Relaxed structures from a DFT study of Cl substituting for Al at the coincidence interface of NiAl(110) with O-terminated α-quartz SiO2(0001)

They can include metastable forms and reference structures, such as a clean host or a free molecule. Learned potentials proposed many of the starting structures, and made any amorphous part.

A periodic cell (Al91ClNi92O96Si40), relaxed in r2SCAN with the first 54 atoms held:
320
Lattice="8.5906 0 0 0 20.2483 0 -0.2055 -1.1179 22.9978" pbc="T T T"
Al 0.323 1.729 0.011
Al 5.979 9.548 0.025
Al 0.394 13.598 -0.001
Ni 4.376 11.595 0.145
Ni 4.623 15.631 0.084
Ni 7.573 15.771 0.084
Al 6.074 5.73 0.183
Ni 1.766 19.882 0.2
Ni 4.412 19.917 0.238
Ni 7.407 20.069 0.189
Ni 7.306 3.6 0.286
Ni 2.131 4.267 0.263
Ni 1.568 7.398 0.301
Ni 7.726 11.599 0.334
Ni 4.506 3.777 0.377
Ni 7.671 7.635 0.387
Ni 3.167 9.546 0.438
Ni 1.755 11.624 0.533
O 2.204 10.683 20.132
Si 1.721 12.199 20.113
Si 6.151 -0.818 20.418
Si 1.805 7.101 20.401
Si 5.924 9.851 20.381
Si 6.051 14.707 20.443
Si 1.688 17.089 20.406
Si 5.831 4.633 20.533
Si 1.35 2.234 20.606
O 5.475 0.411 21.19
O 1.165 8.38 21.202
O 6.087 8.532 21.294
O 2.344 15.921 21.348
O 1.01 3.581 21.419
O 5.422 11.062 21.354
O 6.557 13.489 21.383
O 5.229 15.69 21.448
O 6.41 18.176 21.432
O 2.326 6.003 21.451
Al 2.36 9.73 21.535
O 0.728 17.831 21.503
O 6.87 3.853 21.569
O 1.46 12.817 21.64
O 1.416 0.973 21.668
O 4.889 5.296 21.715
Al -0.101 4.444 22.546
Al 3.287 5 22.596
Al 5.874 12.322 22.563
Al 5.809 16.915 22.613
Al 5.644 0.659 22.918
Al 0.334 8.46 22.94
Al 3.006 16.685 22.894
Al 0.069 16.781 22.876
Al 2.833 0.674 22.972
Al 2.891 12.56 22.989
Ni 1.487 14.754 22.977
Ni 4.7 13.737 1.82
Ni 4.662 17.797 1.834
Ni 7.374 17.817 1.769
Ni 7.424 13.741 1.907
Al 3.175 15.752 1.938
Ni 1.738 17.774 1.903
Ni 7.424 1.657 2.008
Al 0.365 3.66 2.033
Al 0.328 15.741 1.968
Al 6.059 15.768 1.974
Al 0.268 19.827 2.046
Ni 1.721 1.562 2.067
Ni 4.571 1.614 2.079
Ni 4.501 5.675 2.071
Ni 7.558 5.656 2.069
Al 3.202 7.737 2.058
Al 6.012 7.651 2.088
Ni 7.483 9.665 2.057
Al 6.047 11.713 2.058
Ni 1.76 13.711 2.09
Al 3.126 19.821 2.122
Al 6.005 19.869 2.063
Al 6.003 3.667 2.204
Ni 1.77 5.705 2.186
Ni 4.725 9.709 2.188
Al 3.273 11.691 2.243
Al 3.119 3.599 2.251
Al 0.377 7.702 2.269
Ni 1.698 9.727 2.315
Al 0.285 11.722 2.31
Al 0.268 17.779 3.914
Al 3.19 17.784 3.937
Al 6.031 13.762 4.027
Ni 1.758 15.757 3.955
Ni 4.622 15.788 3.976
Ni 7.453 15.763 4.002
Al 6.039 17.802 3.962
Al 0.281 1.602 4.094
Al 3.144 1.592 4.139
Al 6.038 1.605 4.114
Ni 7.5 3.626 4.111
Al 6.04 5.644 4.113
Ni 4.614 7.659 4.088
Ni 7.449 7.655 4.112
Al 0.299 13.762 4.09
Al 3.229 13.758 4.061
Ni 1.687 19.824 4.071
Ni 4.601 19.818 4.067
Ni 7.46 19.82 4.072
Ni 1.685 3.616 4.175
Ni 4.593 3.623 4.172
Al 0.325 5.654 4.151
Al 3.166 5.653 4.172
Ni 1.807 7.695 4.18
Al 0.291 9.708 4.212
Al 3.226 9.704 4.2
Al 6.071 9.694 4.159
Ni 1.781 11.725 4.221
Ni 4.673 11.722 4.202
Ni 7.423 11.753 4.198
Ni 1.722 17.82 5.866
Al 0.365 15.767 6.035
Al 3.14 15.776 6.034
Al 6.027 15.787 6.042
Ni 4.571 17.822 6
Ni 7.494 17.779 5.985
Ni 4.608 1.631 6.145
Ni 7.498 5.669 6.146
Al 6.041 7.666 6.136
Ni 1.781 13.731 6.104
Ni 4.622 13.765 6.138
Ni 7.454 13.785 6.117
Al 0.297 19.828 6.113
Al 3.135 19.842 6.081
Al 6.035 19.828 6.086
Ni 1.684 1.605 6.182
Ni 7.485 1.599 6.183
Al 0.306 3.646 6.216
Al 3.124 3.632 6.173
Al 6.075 3.621 6.18
Ni 4.614 5.622 6.159
Ni 1.723 5.69 6.196
Al 0.321 7.701 6.17
Al 3.207 7.684 6.173
Ni 1.753 9.728 6.206
Ni 4.654 9.705 6.228
Ni 7.473 9.709 6.169
Al 0.294 11.739 6.216
Al 3.22 11.73 6.192
Al 6.074 11.759 6.227
Al 0.37 17.786 7.948
Al 3.072 17.798 7.948
Ni 4.489 15.805 8.028
Ni 7.589 15.796 8.005
Al 6.027 17.785 7.976
Al 3.153 1.601 8.109
Ni 4.548 3.623 8.144
Al 6.097 5.644 8.114
Ni 7.45 7.719 8.134
Al 0.333 13.733 8.083
Ni 4.543 19.799 8.057
Ni 7.477 19.81 8.136
Ni 1.726 -0.395 8.222
Al 6.042 1.543 8.157
Al 0.288 1.6 8.243
Al 0.29 5.713 8.232
Al 3.165 5.668 8.162
Ni 1.796 7.735 8.175
Ni 4.633 7.676 8.166
Al 0.288 9.74 8.209
Al 3.21 9.711 8.189
Al 6.112 9.73 8.175
Ni 1.801 11.735 8.158
Ni 4.666 11.725 8.223
Al 3.22 13.738 8.172
Al 5.976 13.857 8.216
Ni 7.553 3.63 8.272
Ni 1.727 3.652 8.309
Ni 7.411 11.8 8.326
Ni 1.776 15.69 8.331
Ni 6.084 15.87 9.833
Ni 4.522 17.75 9.766
Ni 7.493 17.857 9.789
Ni 7.489 13.857 9.915
Ni 4.564 1.597 10
Ni 1.764 5.675 10.046
Ni 4.683 5.716 9.97
Ni 1.749 9.72 10.035
Ni 4.715 9.651 10.002
Ni 1.693 13.68 9.992
Ni 1.688 17.828 9.955
Ni 1.838 1.6 10.059
Ni 7.375 1.651 10.146
Al 5.974 3.616 10.078
Ni 0.31 7.651 10.062
Ni 7.419 5.598 10.154
Al 6.127 7.67 10.22
Ni 7.47 9.642 10.16
Ni 5.915 19.728 10.171
Al 0.143 -0.37 10.348
Al 3.537 11.699 10.28
Al 0.239 15.899 10.311
Al 3.296 -0.487 10.428
Al 3.158 7.696 10.403
Al 3.282 15.79 10.375
Al 3.252 3.686 10.491
Al 0.399 3.589 10.623
Al 6.223 11.848 10.649
Cl 1.524 11.774 11.197
O 4.628 12.409 11.627
O 3.218 14.6 11.719
Al 6.031 17.534 11.653
O 7.359 11.049 11.769
O 0.175 15.319 12
Al 5.54 0.877 12.092
Al 0.94 7.992 12.215
Al 1.365 18.364 12.181
O 0.313 -0.432 12.319
O 3.636 4.145 12.266
O 0.641 4.168 12.333
Al 5.271 5.391 12.292
O 7.076 5.588 12.317
O 2.777 7.992 12.271
O 7.112 1.44 12.642
O 4.619 17.185 12.649
O 2.905 19.209 12.558
Si 3.97 13.539 12.69
O 7.234 17.355 12.903
O 0.452 9.396 13.069
O 4.455 1.719 13.154
Si 8.352 5.177 13.197
O 4.975 6.846 13.156
Si 8.1 10.68 13.181
Si 8.215 16.157 13.235
Si 8.278 0.651 13.388
Si 4.027 18.424 13.429
Si 4.013 3.177 13.518
Si 3.837 7.862 13.527
O 5.171 14.27 13.513
O 0.646 6.596 13.69
O 2.969 12.737 13.73
O 1.002 17.213 13.666
O 5.242 19.51 13.729
O 0.373 11.934 13.802
O 0.795 1.685 13.937
O 5.299 4.18 13.949
O 4.465 9.295 13.951
O 6.915 10.361 14.219
O 7.596 15.163 14.364
O 7.794 4.605 14.625
O 7.649 -0.168 14.659
O 2.929 3.088 14.707
Si 1.732 12.174 14.665
O 2.985 7.243 14.758
Si 6.125 14.568 14.798
O 3.314 17.897 14.792
Si 5.702 9.64 14.946
Si 6.157 -0.6 15.098
Si 1.829 17.369 15.122
Si 1.734 2.095 15.18
Si 6.316 4.382 15.239
Si 1.465 6.952 15.161
O 2.021 10.768 15.45
O 6.211 8.26 15.625
O 6.263 13.16 15.569
O 1.722 15.9 15.691
O 2.226 0.698 15.822
O 1.472 13.29 15.812
O 5.48 15.665 15.808
O 6.135 18.238 15.843
O 0.927 8.307 15.853
O 5.455 0.531 15.998
O 6.235 3.046 16.106
O 1.433 5.655 16.105
O 5.815 5.655 16.077
O 5.223 10.697 16.061
O 1.162 18.482 16.065
O 0.982 2.979 16.311
Si 1.542 9.667 16.553
Si 6.022 7.122 16.741
Si 5.716 12.106 16.671
Si 1.555 14.634 16.681
Si 1.712 -0.441 16.846
Si 5.765 16.951 16.75
Si 5.675 1.798 16.965
Si 1.25 4.371 17.087
O 2.835 9.249 17.428
O 4.394 12.657 17.401
O 0.373 10.254 17.505
O 0.185 14.78 17.53
O 4.259 2.197 17.636
O 7.377 7.052 17.63
O 4.738 7.447 17.65
O 2.858 14.719 17.628
O 4.411 17.208 17.608
O 2.984 -0.822 17.747
O 0.465 0.107 17.688
O 6.913 11.906 17.715
O 7.063 16.749 17.694
O -0.104 4.64 17.94
O 2.587 4.221 18.02
O 6.76 1.42 18.075
Si 3.837 13.737 18.449
Si 3.86 8.546 18.451
Si 8.056 11.126 18.526
Si 8.146 15.893 18.527
Si 3.874 18.384 18.596
Si 3.606 3.171 18.746
Si 7.959 5.982 18.686
Si 8.047 0.75 18.761
O 0.813 16.743 19.088
O 4.827 9.606 19.19
O 0.371 12.282 19.234
O 5.103 14.43 19.16
O 5.21 19.067 19.155
O 0.66 6.566 19.422
O 0.19 1.953 19.538
O 4.851 3.884 19.505
O 3.047 7.716 19.581
O 7.344 10.204 19.649
O 2.932 13.102 19.598
O 6.755 5.642 19.703
O 7.595 -0.403 19.787
O 2.77 2.325 19.836
O 7.42 15.311 19.835
O 2.963 17.907 19.835

A periodic cell (Al91ClNi92O96Si40), relaxed in r2SCAN with the first 54 atoms held:
320
Lattice="8.5906 0 0 0 20.2483 0 -0.2055 -1.1179 22.9978" pbc="T T T"
Al 0.323 1.729 0.011
Al 5.979 9.548 0.025
Al 0.394 13.598 -0.001
Ni 4.376 11.595 0.145
Ni 4.623 15.631 0.084
Ni 7.573 15.771 0.084
Al 6.074 5.73 0.183
Ni 1.766 19.882 0.2
Ni 4.412 19.917 0.238
Ni 7.407 20.069 0.189
Ni 7.306 3.6 0.286
Ni 2.131 4.267 0.263
Ni 1.568 7.398 0.301
Ni 7.726 11.599 0.334
Ni 4.506 3.777 0.377
Ni 7.671 7.635 0.387
Ni 3.167 9.546 0.438
Ni 1.755 11.624 0.533
O 2.204 10.683 20.132
Si 1.721 12.199 20.113
Si 6.151 -0.818 20.418
Si 1.805 7.101 20.401
Si 5.924 9.851 20.381
Si 6.051 14.707 20.443
Si 1.688 17.089 20.406
Si 5.831 4.633 20.533
Si 1.35 2.234 20.606
O 5.475 0.411 21.19
O 1.165 8.38 21.202
O 6.087 8.532 21.294
O 2.344 15.921 21.348
O 1.01 3.581 21.419
O 5.422 11.062 21.354
O 6.557 13.489 21.383
O 5.229 15.69 21.448
O 6.41 18.176 21.432
O 2.326 6.003 21.451
Al 2.36 9.73 21.535
O 0.728 17.831 21.503
O 6.87 3.853 21.569
O 1.46 12.817 21.64
O 1.416 0.973 21.668
O 4.889 5.296 21.715
Al -0.101 4.444 22.546
Al 3.287 5 22.596
Al 5.874 12.322 22.563
Al 5.809 16.915 22.613
Al 5.644 0.659 22.918
Al 0.334 8.46 22.94
Al 3.006 16.685 22.894
Al 0.069 16.781 22.876
Al 2.833 0.674 22.972
Al 2.891 12.56 22.989
Ni 1.487 14.754 22.977
Ni 4.699 13.729 1.827
Ni 4.663 17.785 1.835
Ni 7.374 17.81 1.771
Ni 7.429 13.733 1.921
Al 3.175 15.742 1.94
Ni 1.739 17.766 1.905
Ni 7.424 1.647 2.006
Al 0.365 3.651 2.032
Al 0.33 15.732 1.968
Al 6.061 15.755 1.976
Al 0.269 19.817 2.047
Ni 1.722 1.554 2.064
Ni 4.567 1.604 2.075
Ni 7.558 5.649 2.066
Ni 4.5 5.671 2.069
Al 6.016 7.645 2.092
Al 3.201 7.731 2.06
Ni 7.485 9.662 2.056
Al 6.049 11.707 2.068
Ni 1.76 13.704 2.097
Al 3.127 19.809 2.124
Al 6.003 19.859 2.063
Al 6.002 3.656 2.202
Ni 1.769 5.698 2.186
Ni 4.728 9.702 2.187
Al 3.27 11.681 2.249
Al 3.118 3.589 2.251
Al 0.371 7.694 2.271
Ni 1.692 9.715 2.312
Al 0.289 11.712 2.32
Al 0.271 17.76 3.918
Al 3.19 17.765 3.94
Al 6.035 13.738 4.047
Ni 1.757 15.738 3.956
Ni 7.458 15.742 4
Ni 4.625 15.766 3.974
Al 6.041 17.782 3.963
Al 0.285 1.583 4.091
Al 3.141 1.574 4.138
Al 6.036 1.586 4.107
Ni 7.498 3.605 4.107
Al 0.316 5.635 4.146
Al 6.044 5.628 4.109
Ni 4.619 7.643 4.086
Ni 7.451 7.641 4.126
Al 0.303 13.74 4.111
Al 3.227 13.737 4.079
Ni 1.689 19.797 4.075
Ni 4.6 19.801 4.069
Ni 7.461 19.803 4.07
Ni 1.682 3.606 4.178
Ni 4.596 3.605 4.17
Al 3.168 5.636 4.168
Ni 1.795 7.672 4.18
Al 0.3 9.689 4.223
Al 3.215 9.682 4.194
Al 6.075 9.677 4.158
Ni 1.786 11.706 4.246
Ni 4.666 11.702 4.216
Ni 7.429 11.733 4.218
Ni 1.727 17.778 5.883
Al 0.362 15.734 6.041
Al 3.147 15.744 6.035
Al 6.036 15.749 6.047
Ni 7.495 17.745 5.982
Ni 4.572 17.788 6
Ni 4.609 1.599 6.142
Ni 4.632 5.585 6.144
Ni 1.781 13.701 6.143
Al 0.299 19.795 6.112
Al 3.135 19.815 6.083
Al 6.035 19.796 6.08
Ni 1.679 1.574 6.186
Ni 7.484 1.557 6.165
Al 0.304 3.613 6.217
Al 3.121 3.599 6.164
Al 6.08 3.589 6.17
Ni 7.495 5.624 6.154
Ni 1.705 5.656 6.177
Al 3.228 7.647 6.155
Al 6.043 7.634 6.158
Al 0.302 7.664 6.188
Ni 1.774 9.695 6.236
Ni 4.636 9.668 6.195
Ni 7.473 9.675 6.166
Al 0.308 11.705 6.243
Al 3.221 11.7 6.233
Al 6.06 11.723 6.24
Ni 4.623 13.731 6.159
Ni 7.466 13.737 6.166
Ni 4.491 15.784 8.033
Ni 7.599 15.754 8.025
Al 0.361 17.767 7.956
Al 3.085 17.791 7.959
Al 6.037 17.753 7.962
Al 3.15 1.577 8.112
Ni 4.567 3.576 8.112
Al 3.167 5.611 8.105
Al 6.076 5.638 8.129
Ni 1.834 7.669 8.097
Al 6.077 9.655 8.132
Al 0.376 13.712 8.14
Ni 4.551 19.78 8.054
Ni 7.473 19.788 8.129
Al 6.046 1.521 8.152
Al 0.278 1.582 8.237
Ni 4.607 7.627 8.186
Ni 7.436 7.654 8.196
Al 0.306 9.67 8.195
Al 3.233 9.667 8.226
Al 3.229 13.709 8.201
Al 5.976 13.825 8.234
Ni 1.719 19.835 8.229
Ni 1.72 3.627 8.319
Ni 7.529 3.611 8.258
Al 0.281 5.68 8.26
Ni 1.804 11.705 8.273
Ni 4.673 11.68 8.297
Ni 7.407 11.746 8.346
Ni 1.788 15.698 8.286
Ni 6.081 15.838 9.847
Ni 4.559 17.758 9.763
Ni 7.473 17.83 9.793
Ni 4.602 5.655 9.945
Ni 7.519 13.837 9.929
Ni 4.571 1.583 9.993
Ni 1.838 5.65 10.018
Ni 0.455 7.643 10.03
Ni 7.463 9.567 10.05
Ni 4.765 9.71 10.05
Ni 1.685 17.816 9.954
Ni 1.821 1.589 10.057
Ni 7.37 1.673 10.141
Al 5.965 3.636 10.082
Ni 1.722 9.73 10.062
Ni 1.789 13.65 10.1
Ni 7.342 5.739 10.162
Ni 5.929 19.735 10.167
Al 0.115 -0.38 10.344
Al 3.279 11.638 10.333
Al 0.291 11.745 10.326
Al 0.256 15.878 10.32
Al 3.301 -0.498 10.429
Al 3.168 7.673 10.42
Al 3.296 15.815 10.354
Al 3.252 3.653 10.501
Al 0.351 3.646 10.556
Al 6.082 11.878 10.58
Cl 6.061 8.698 11.518
O 4.575 12.366 11.629
O 7.611 11.424 11.73
O 3.159 14.553 11.664
Al 6.011 17.511 11.662
O 0.203 15.347 12.023
Al 5.544 0.88 12.089
O 0.588 4.266 12.246
O 7.036 5.72 12.235
Al 0.991 8.089 12.208
Al 1.369 18.374 12.178
O 0.32 -0.416 12.308
O 3.572 4.101 12.272
Al 5.222 5.407 12.263
O 2.814 8.009 12.299
O 2.919 19.215 12.536
O 7.111 1.452 12.642
Si 3.952 13.529 12.661
O 4.613 17.177 12.685
O 7.235 17.378 12.897
O 0.465 9.496 13.045
O 4.433 1.691 13.145
Si 8.306 5.274 13.122
Si 8.143 10.795 13.184
Si 8.217 16.185 13.24
O 4.86 6.705 13.315
Si 8.286 0.669 13.379
Si 4.03 18.44 13.435
Si 4.004 3.154 13.512
O 5.146 14.291 13.474
Si 3.816 7.836 13.597
O 0.605 6.673 13.668
O 2.981 12.728 13.718
O 0.997 17.245 13.68
O 5.254 19.516 13.725
O 0.424 12.009 13.828
O 0.806 1.708 13.917
O 5.311 4.139 13.905
O 4.454 9.26 14.033
O 6.848 10.459 14.069
O 7.575 15.187 14.353
O 7.767 4.661 14.538
O 7.665 -0.154 14.652
O 2.95 3.078 14.73
Si 1.778 12.194 14.699
O 2.902 7.312 14.82
Si 6.097 14.602 14.767
O 3.301 17.949 14.801
Si 5.742 9.667 14.92
Si 6.169 -0.574 15.093
Si 1.827 17.394 15.134
Si 1.73 2.107 15.178
Si 6.309 4.414 15.192
Si 1.384 6.992 15.172
O 2.032 10.773 15.462
O 6.244 13.198 15.548
O 6.327 8.313 15.601
O 1.741 15.915 15.687
O 2.205 0.704 15.821
O 1.541 13.306 15.848
O 5.452 15.705 15.771
O 0.847 8.348 15.871
O 6.142 18.274 15.857
O 5.474 0.58 15.971
O 5.823 5.702 16.022
O 6.257 3.1 16.104
O 1.354 5.681 16.099
O 5.298 10.716 16.058
O 1.153 18.484 16.096
O 0.961 2.999 16.292
Si 1.517 9.685 16.564
Si 6.052 7.162 16.698
Si 5.722 12.147 16.665
Si 1.579 14.665 16.697
Si 5.756 16.973 16.737
Si 1.702 -0.428 16.858
Si 5.687 1.843 16.947
Si 1.227 4.386 17.078
O 2.796 9.257 17.449
O 4.378 12.678 17.374
O 0.349 10.313 17.49
O 0.196 14.796 17.524
O 4.264 2.232 17.613
O 7.376 7.052 17.628
O 4.75 7.511 17.578
O 4.401 17.229 17.593
O 0.454 0.128 17.691
O 6.906 11.983 17.732
O 2.869 14.763 17.659
O 7.048 16.738 17.681
O 2.978 -0.797 17.76
O 2.577 4.239 17.997
O -0.115 4.635 17.957
O 6.755 1.447 18.069
Si 3.853 8.55 18.439
Si 3.837 13.745 18.448
Si 8.038 11.168 18.527
Si 8.14 15.9 18.523
Si 3.869 18.397 18.594
Si 3.598 3.19 18.729
Si 7.951 5.984 18.69
Si 8.034 0.767 18.762
O 0.803 16.753 19.09
O 4.814 9.601 19.2
O 5.108 14.42 19.16
O 5.208 19.067 19.157
O 0.364 12.301 19.251
O 0.65 6.57 19.43
O 4.84 3.897 19.504
O 0.176 1.96 19.551
O 3.052 7.686 19.557
O 7.329 10.22 19.63
O 2.932 13.095 19.587
O 6.746 5.652 19.707
O 7.588 -0.396 19.779
O 2.758 2.336 19.813
O 7.418 15.313 19.831
O 2.962 17.905 19.831

A periodic cell (Al91ClNi92O96Si40), relaxed in r2SCAN with the first 54 atoms held:
320
Lattice="8.5906 0 0 0 20.2483 0 -0.2055 -1.1179 22.9978" pbc="T T T"
Al 0.323 1.729 0.011
Al 5.979 9.548 0.025
Al 0.394 13.598 -0.001
Ni 4.376 11.595 0.145
Ni 4.623 15.631 0.084
Ni 7.573 15.771 0.084
Al 6.074 5.73 0.183
Ni 1.766 19.882 0.2
Ni 4.412 19.917 0.238
Ni 7.407 20.069 0.189
Ni 7.306 3.6 0.286
Ni 2.131 4.267 0.263
Ni 1.568 7.398 0.301
Ni 7.726 11.599 0.334
Ni 4.506 3.777 0.377
Ni 7.671 7.635 0.387
Ni 3.167 9.546 0.438
Ni 1.755 11.624 0.533
O 2.204 10.683 20.132
Si 1.721 12.199 20.113
Si 6.151 -0.818 20.418
Si 1.805 7.101 20.401
Si 5.924 9.851 20.381
Si 6.051 14.707 20.443
Si 1.688 17.089 20.406
Si 5.831 4.633 20.533
Si 1.35 2.234 20.606
O 5.475 0.411 21.19
O 1.165 8.38 21.202
O 6.087 8.532 21.294
O 2.344 15.921 21.348
O 1.01 3.581 21.419
O 5.422 11.062 21.354
O 6.557 13.489 21.383
O 5.229 15.69 21.448
O 6.41 18.176 21.432
O 2.326 6.003 21.451
Al 2.36 9.73 21.535
O 0.728 17.831 21.503
O 6.87 3.853 21.569
O 1.46 12.817 21.64
O 1.416 0.973 21.668
O 4.889 5.296 21.715
Al -0.101 4.444 22.546
Al 3.287 5 22.596
Al 5.874 12.322 22.563
Al 5.809 16.915 22.613
Al 5.644 0.659 22.918
Al 0.334 8.46 22.94
Al 3.006 16.685 22.894
Al 0.069 16.781 22.876
Al 2.833 0.674 22.972
Al 2.891 12.56 22.989
Ni 1.487 14.754 22.977
Ni 4.694 13.737 1.831
Ni 4.664 17.792 1.826
Ni 7.375 17.815 1.775
Ni 7.423 13.739 1.92
Al 3.174 15.747 1.941
Ni 1.734 17.771 1.904
Ni 7.423 1.651 2.006
Al 0.361 3.656 2.038
Al 0.326 15.737 1.971
Al 6.058 15.761 1.976
Al 0.268 19.825 2.048
Ni 1.72 1.558 2.067
Ni 4.567 1.611 2.08
Ni 4.493 5.674 2.062
Ni 7.556 5.659 2.067
Al 3.196 7.738 2.056
Al 6.004 7.651 2.081
Ni 7.479 9.664 2.054
Al 6.045 11.714 2.071
Ni 1.758 13.71 2.105
Al 3.127 19.819 2.121
Al 6.001 19.868 2.06
Al 6.002 3.663 2.204
Ni 1.765 5.704 2.18
Ni 4.72 9.712 2.188
Al 3.114 3.594 2.252
Al 0.373 7.705 2.264
Ni 1.691 9.73 2.314
Al 0.279 11.723 2.32
Al 3.269 11.694 2.255
Al 0.266 17.774 3.921
Al 3.192 17.775 3.93
Ni 1.752 15.75 3.957
Ni 4.621 15.771 3.978
Ni 7.447 15.764 4.007
Al 6.033 17.796 3.955
Al 0.285 1.596 4.095
Al 3.14 1.588 4.147
Al 6.031 1.603 4.116
Ni 7.493 3.618 4.119
Al 0.317 5.647 4.141
Al 6.033 5.641 4.103
Ni 4.605 7.655 4.082
Ni 7.441 7.651 4.099
Al 3.223 13.747 4.094
Al 0.284 13.757 4.113
Al 6.029 13.754 4.062
Ni 1.696 19.807 4.07
Ni 4.598 19.819 4.064
Ni 7.45 19.817 4.067
Ni 1.685 3.614 4.184
Ni 4.589 3.621 4.17
Al 3.16 5.649 4.163
Ni 1.796 7.688 4.166
Al 0.284 9.707 4.213
Al 3.211 9.703 4.201
Al 6.063 9.692 4.155
Ni 1.766 11.726 4.244
Ni 4.668 11.715 4.226
Ni 7.417 11.75 4.228
Ni 1.739 17.793 5.864
Al 0.356 15.756 6.036
Al 3.143 15.758 6.039
Ni 4.577 17.812 5.978
Ni 7.464 17.776 5.984
Ni 4.612 5.621 6.148
Ni 7.488 5.663 6.136
Al 6.029 7.661 6.125
Ni 1.748 13.713 6.141
Al 6.019 15.772 6.068
Al 0.308 19.826 6.09
Al 3.138 19.845 6.094
Al 6.023 19.827 6.09
Ni 1.684 1.601 6.211
Ni 4.606 1.629 6.167
Ni 7.481 1.589 6.175
Al 0.298 3.639 6.216
Al 3.121 3.63 6.171
Al 6.073 3.619 6.177
Ni 1.708 5.683 6.178
Al 0.307 7.693 6.153
Al 3.193 7.681 6.152
Ni 1.735 9.734 6.22
Ni 4.64 9.7 6.217
Ni 7.453 9.691 6.161
Al 3.204 11.725 6.218
Ni 4.627 13.751 6.192
Ni 7.455 13.774 6.198
Al 0.276 11.738 6.255
Al 6.059 11.757 6.266
Al 0.37 17.797 7.896
Al 3.12 17.819 7.932
Ni 7.601 15.815 8.014
Al 5.961 17.782 7.994
Al 3.15 1.633 8.141
Ni 4.56 3.637 8.127
Al 3.158 5.663 8.132
Al 6.081 5.654 8.106
Ni 1.78 7.706 8.131
Ni 4.605 7.676 8.143
Ni 7.435 7.697 8.12
Ni 4.454 15.786 8.077
Ni 4.543 19.833 8.102
Ni 7.496 19.805 8.074
Al 6.08 1.555 8.171
Al 0.278 5.716 8.225
Al 0.272 9.716 8.188
Al 3.182 9.697 8.183
Al 6.074 9.725 8.168
Al 3.189 13.716 8.173
Al 0.332 13.757 8.195
Ni 1.714 -0.34 8.251
Al 0.256 1.606 8.259
Ni 7.547 3.645 8.281
Ni 1.711 3.667 8.292
Ni 1.769 11.733 8.258
Ni 4.627 11.721 8.272
Al 5.986 13.865 8.344
Ni 1.769 15.712 8.275
Ni 7.374 11.829 8.432
Ni 7.482 17.931 9.722
Ni 6.069 15.91 9.827
Ni 1.695 18.041 9.782
Ni 4.494 17.815 9.853
Ni 4.627 1.683 9.985
Ni 1.78 5.683 10.016
Ni 4.65 5.739 9.958
Ni 4.665 9.624 10.007
Ni 1.696 9.699 10.046
Ni 6.006 -0.413 10.102
Ni 1.772 1.701 10.06
Al 5.97 3.676 10.082
Ni 7.394 5.639 10.145
Ni 0.312 7.645 10.066
Ni 7.454 9.601 10.083
Ni 1.8 13.607 10.106
Ni 7.559 13.822 10.12
Ni 7.382 1.73 10.235
Al 6.075 7.678 10.234
Al 3.244 11.571 10.332
Al 3.413 15.629 10.31
Al 0.147 15.967 10.285
Al 3.281 -0.284 10.38
Al 3.114 7.697 10.445
Al 0.3 11.708 10.368
Al 0.133 -0.375 10.513
Al 3.251 3.717 10.497
Al 0.38 3.666 10.632
Al 6.041 11.679 10.605
O 4.571 12.24 11.644
O 3.105 14.343 11.562
Cl 1.913 16.936 11.613
O 7.592 11.314 11.748
Al 6.251 17.718 11.656
O 8.285 15.158 11.834
O 3.18 -0.474 12.145
O 4.545 17.543 12.079
Al 5.406 0.823 12.186
Al 0.884 8.048 12.232
O 0.333 -0.341 12.266
O 0.634 4.215 12.336
O 3.611 4.187 12.27
Al 5.231 5.398 12.305
O 7.037 5.577 12.308
O 2.708 7.966 12.321
O 7.034 1.434 12.551
Si 3.852 13.367 12.639
Si 3.856 18.645 13.042
O 4.971 6.898 13.105
O 0.396 9.431 13.133
O 6.948 17.103 13.088
O 4.431 1.793 13.231
Si 8.311 5.188 13.206
Si 8.059 10.717 13.236
Si 8.228 0.643 13.317
Si 7.976 15.899 13.269
O 4.875 14.25 13.52
Si 3.943 3.236 13.555
Si 3.773 7.804 13.561
O 2.832 12.531 13.59
O 5.19 19.519 13.628
O 0.575 6.609 13.719
O 0.268 11.938 13.943
O 0.653 1.73 13.973
O 5.222 4.251 13.987
O 6.697 10.355 14.006
O 0.659 16.597 13.997
O 4.322 9.23 14.093
O 3.017 17.952 14.227
O 7.372 14.755 14.257
O 7.551 -0.186 14.573
O 7.749 4.585 14.614
O 2.808 3.146 14.692
Si 1.681 12.187 14.699
O 2.969 7.056 14.752
Si 5.889 14.43 14.79
Si 5.668 9.551 14.935
Si 6.08 -0.644 15.032
Si 1.717 17.303 14.973
Si 1.645 2.103 15.175
Si 1.432 6.906 15.175
Si 6.283 4.36 15.25
O 6.294 8.174 15.527
O 1.99 10.831 15.546
O 5.881 13.015 15.553
O 1.572 13.458 15.681
O 2.203 0.721 15.796
O 0.977 8.314 15.825
O 5.425 15.607 15.801
O 6.009 18.196 15.779
O 2.158 16.085 15.918
O 1.146 18.506 15.895
O 5.399 0.481 15.97
O 6.189 2.997 16.065
O 5.824 5.615 16.138
O 1.341 5.642 16.154
O 5.307 10.502 16.177
O 0.922 2.958 16.352
Si 1.544 9.659 16.581
Si 6.059 7.109 16.719
Si 5.65 11.966 16.746
Si 1.709 14.734 16.663
Si 5.745 16.905 16.717
Si 1.71 -0.489 16.757
Si 5.666 1.738 16.936
Si 1.218 4.34 17.124
O 2.837 9.247 17.445
O 0.355 10.189 17.538
O 0.297 14.852 17.462
O 7.402 7.049 17.627
O 4.773 7.495 17.602
O 6.984 11.938 17.638
O 4.373 12.375 17.63
O 7.089 16.725 17.607
O 2.993 19.336 17.638
O 0.498 0.03 17.683
O 4.278 2.156 17.661
O 2.954 14.562 17.656
O 4.452 17.147 17.662
O 6.8 1.371 18.005
O 2.587 4.19 18.013
O -0.117 4.609 18.011
Si 3.872 8.538 18.448
Si 8.066 11.134 18.512
Si 3.877 13.609 18.528
Si 8.166 15.894 18.48
Si 3.875 18.361 18.574
Si 8.076 0.711 18.726
Si 3.617 3.15 18.746
Si 7.953 5.979 18.703
O 0.799 16.754 19.099
O 4.823 9.596 19.205
O 0.401 12.291 19.195
O 5.144 14.354 19.16
O 5.186 19.081 19.163
O 0.653 6.573 19.433
O 0.214 1.92 19.516
O 4.859 3.884 19.498
O 3.056 7.686 19.564
O 7.327 10.248 19.643
O 6.739 5.671 19.719
O 2.962 13.117 19.732
O 7.592 -0.408 19.781
O 7.411 15.299 19.778
O 2.951 17.92 19.826
O 2.783 2.332 19.86
